Relaxed crystal structures

Nd5AgSe8 (I-4), relaxed in r2SCAN:
{"group": "I-4", "cell": {"a": 8.888, "c": 9.004}, "sites": [["Ag", "2a", 0, 0, 0], ["Nd", "2c", 0, 0.5, 0.25], ["Nd", "8g", 0.1308, 0.2519, 0.6312], ["Se", "8g", 0.069, 0.318, 0.953], ["Se", "8g", 0.076, 0.1822, 0.3151]]}

AgGaB4S8 (P-4), relaxed in r2SCAN:
{"group": "P-4", "cell": {"a": 5.18, "c": 8.42}, "sites": [["B", "1a", 0, 0, 0], ["Ag", "1c", 0.5, 0.5, 0], ["B", "1d", 0.5, 0.5, 0.5], ["Ga", "1b", 0, 0, 0.5], ["B", "2g", 0, 0.5, 0.2431], ["S", "4h", 0.1865, 0.232, 0.1403], ["S", "4h", 0.6913, 0.7395, 0.6332]]}

AgGaB4S8 (C2), relaxed in r2SCAN:
{"group": "C2", "cell": {"a": 7.33, "b": 8.519, "c": 7.276, "beta": 91.02}, "sites": [["B", "2a", 0, 0, 0], ["B", "2b", 0, 0.4602, 0.5], ["Ag", "2a", 0, 0.4795, 0], ["Ga", "2b", 0, -0.0013, 0.5], ["B", "4c", 0.2459, 0.2318, 0.2504], ["S", "4c", 0.2153, 0.1221, 0.0242], ["S", "4c", 0.0277, 0.8567, 0.7787], ["S", "4c", 0.7081, 0.1081, 0.5235], ["S", "4c", 0.5192, 0.8315, 0.2902]]}

AgAl5S8 (C2/m), relaxed in r2SCAN:
{"group": "C2/m", "cell": {"a": 12.006, "b": 7.004, "c": 7.279, "beta": 125.52}, "sites": [["Al", "2a", 0, 0, 0], ["Ag", "2b", 0, 0.5, 0], ["Al", "2c", 0, 0, 0.5], ["Al", "2d", 0, 0.5, 0.5], ["Al", "4f", 0.25, 0.25, 0.5], ["S", "4i", 0.2458, 0, 0.263], ["S", "4i", 0.2449, 0, 0.7178], ["S", "8j", 0.0045, 0.2408, 0.2728]]}

AgTiBS4 (Cmcm), relaxed in r2SCAN:
{"group": "Cmcm", "cell": {"a": 6.414, "b": 10.24, "c": 7.388}, "sites": [["Ti", "4a", 0, 0, 0], ["B", "4c", 0, 0.334, 0.25], ["Ag", "4c", 0, 0.6649, 0.25], ["S", "8f", 0, 0.2293, 0.0448], ["S", "8g", 0.2402, 0.4653, 0.25]]}

AgAl5S8 (R-3m), relaxed in r2SCAN:
{"group": "R-3m", "cell": {"a": 7.168, "c": 17.497}, "sites": [["Ag", "3a", 0, 0, 0], ["Al", "9d", 0.5, 0, 0.5], ["Al", "6c", 0, 0, 0.3859], ["S", "6c", 0, 0, 0.2471], ["S", "18h", 0.1606, 0.8394, 0.0925]]}
